Relaxed structures: P4/nmm HfSiS(001) on P4/nmm LaOCl(001)

5 cells of HfSiS(001) on 4 of LaOCl(001), with [2-10] along [100]; the film is strained by +4.3% and +4.3% in the plane and −2.4% along its normal. The learned potential PET-MAD placed the film on the substrate, for up to three pairs of terminations. DFT then relaxed up to 6 Å on each side of the interface, with the rest of the substrate held and the rest of the film rigid, and the same atoms of each slab alone.

The interface (24 Cl, 20 Hf, 24 La, 24 O, 20 S and 20 Si atoms), relaxed in r2SCAN+rVV10:
132
Lattice="8.1982 0 0 0 8.1982 0 0 0 50.4" pbc="T T F"
Cl 2.048 0.003 7.333
Cl 6.147 0.003 7.333
Cl 2.048 4.102 7.333
Cl 6.147 4.102 7.333
La 0.003 2.049 8.747
La 4.102 2.049 8.747
La 0.003 6.148 8.747
La 4.102 6.148 8.747
O 0.005 0.001 9.961
O 4.105 0.001 9.961
O 2.054 2.05 9.958
O 6.153 2.05 9.958
O 0.005 4.1 9.961
O 4.105 4.1 9.961
O 2.054 6.149 9.958
O 6.153 6.149 9.958
La 2.052 0.002 11.169
La 6.151 0.002 11.169
La 2.052 4.101 11.169
La 6.151 4.101 11.169
Cl 0 2.05 12.522
Cl 4.099 2.05 12.522
Cl 0 6.149 12.522
Cl 4.099 6.149 12.522
Cl 2.05 0 14.324
Cl 6.149 0 14.324
Cl 2.05 4.099 14.324
Cl 6.149 4.099 14.324
La 0 2.05 15.655
La 4.099 2.05 15.655
La 0 6.149 15.655
La 4.099 6.149 15.655
O 0 0 16.867
O 4.099 0 16.867
O 2.05 2.05 16.867
O 6.149 2.05 16.867
O 0 4.099 16.867
O 4.099 4.099 16.867
O 2.05 6.149 16.867
O 6.149 6.149 16.867
La 2.05 0 18.08
La 6.149 0 18.08
La 2.05 4.099 18.08
La 6.149 4.099 18.08
Cl 0 2.05 19.411
Cl 4.099 2.05 19.411
Cl 0 6.149 19.411
Cl 4.099 6.149 19.411
Cl 2.05 0 21.213
Cl 6.149 0 21.213
Cl 2.05 4.099 21.213
Cl 6.149 4.099 21.213
La 0.006 2.053 22.545
La 4.104 2.051 22.537
La 4.095 6.146 22.537
La 8.192 6.146 22.546
O 0.001 0.001 23.746
O 2.073 2.046 23.748
O 6.153 2.048 23.748
O 0 4.099 23.739
O 2.046 6.15 23.748
O 6.126 6.151 23.747
O 4.099 -0.001 23.763
O 4.099 4.098 23.752
La 6.147 0.006 24.955
La 2.055 4.096 24.966
La 6.144 4.102 24.968
La 2.053 8.193 24.955
Cl 0.095 2.076 26.261
Cl 8.101 6.133 26.258
Cl 4.215 2.072 26.378
Cl 3.988 6.113 26.373
S 2.41 3.269 29.29
S 5.785 4.85 29.287
S 4.096 8.16 29.331
S 7.333 1.554 29.364
S 0.863 6.557 29.367
Hf 1.635 0.776 30.281
Hf 4.92 2.409 30.255
Hf 8.197 4.059 30.272
Hf 3.275 5.708 30.256
Hf 6.56 7.341 30.28
Si 4.098 4.059 32.347
Si 5.731 0.778 32.362
Si 3.277 1.605 32.356
Si 0.815 2.421 32.36
Si 6.553 3.235 32.357
Si 1.642 4.881 32.358
Si 7.38 5.695 32.36
Si 4.917 6.512 32.355
Si 2.464 7.339 32.363
Si 8.196 8.157 32.367
Hf 7.377 1.599 34.484
Hf 2.458 3.239 34.484
Hf 5.737 4.878 34.484
Hf 0.818 6.518 34.484
Hf 4.098 8.158 34.484
S 1.638 0.778 35.324
S 4.918 2.418 35.324
S 8.197 4.058 35.324
S 3.278 5.697 35.324
S 6.557 7.337 35.324
S 7.377 1.598 37.213
S 2.458 3.238 37.213
S 5.737 4.877 37.213
S 0.818 6.517 37.213
S 4.097 8.157 37.213
Hf 1.638 0.777 38.054
Hf 4.918 2.417 38.054
Hf 8.197 4.056 38.054
Hf 3.278 5.696 38.054
Hf 6.557 7.335 38.054
Si 5.735 0.778 40.153
Si 3.275 1.6 40.153
Si 0.816 2.417 40.153
Si 6.555 3.239 40.153
Si 4.096 4.057 40.153
Si 1.636 4.879 40.153
Si 7.375 5.697 40.153
Si 4.915 6.519 40.153
Si 2.456 7.337 40.153
Si 8.194 8.158 40.153
Hf 7.376 1.599 42.247
Hf 2.458 3.238 42.247
Hf 5.737 4.878 42.247
Hf 0.818 6.518 42.247
Hf 4.097 8.157 42.247
S 1.636 0.779 43.165
S 4.915 2.418 43.165
S 8.195 4.058 43.165
S 3.276 5.698 43.165
S 6.555 7.337 43.165

The strained slab of P4/nmm HfSiS(001) alone (20 Hf, 20 S and 20 Si atoms), relaxed in r2SCAN+rVV10:
60
Lattice="8.1982 0 0 0 8.1982 0 0 0 26.88" pbc="T T F"
S 7.377 1.599 6.486
S 2.458 3.238 6.486
S 5.737 4.878 6.486
S 0.818 6.518 6.486
S 4.097 8.158 6.486
Hf 1.638 0.779 7.443
Hf 4.917 2.419 7.443
Hf 8.196 4.059 7.443
Hf 3.277 5.698 7.443
Hf 6.557 7.338 7.443
Si 5.737 0.779 9.531
Si 3.277 1.598 9.531
Si 0.818 2.419 9.531
Si 6.557 3.238 9.531
Si 4.097 4.058 9.531
Si 1.638 4.877 9.531
Si 7.376 5.698 9.531
Si 4.917 6.517 9.531
Si 2.457 7.338 9.531
Si 8.196 8.157 9.531
Hf 7.377 1.598 11.655
Hf 2.458 3.238 11.655
Hf 5.737 4.877 11.655
Hf 0.818 6.517 11.655
Hf 4.097 8.157 11.655
S 1.638 0.777 12.495
S 4.917 2.417 12.495
S 8.197 4.057 12.495
S 3.278 5.696 12.495
S 6.557 7.336 12.495
S 7.376 1.597 14.384
S 2.457 3.237 14.384
S 5.737 4.877 14.384
S 0.818 6.516 14.384
S 4.097 8.156 14.384
Hf 1.638 0.776 15.225
Hf 4.917 2.416 15.225
Hf 8.197 4.055 15.225
Hf 3.278 5.695 15.225
Hf 6.557 7.334 15.225
Si 5.735 0.777 17.324
Si 3.275 1.599 17.325
Si 0.816 2.417 17.324
Si 6.555 3.239 17.325
Si 4.095 4.056 17.324
Si 1.636 4.878 17.325
Si 7.375 5.696 17.324
Si 4.915 6.518 17.325
Si 2.456 7.336 17.324
Si 8.194 8.157 17.325
Hf 7.376 1.598 19.419
Hf 2.457 3.237 19.419
Hf 5.737 4.877 19.419
Hf 0.818 6.517 19.419
Hf 4.097 8.156 19.419
S 1.636 0.778 20.336
S 4.915 2.417 20.336
S 8.195 4.057 20.336
S 3.276 5.697 20.336
S 6.555 7.336 20.336
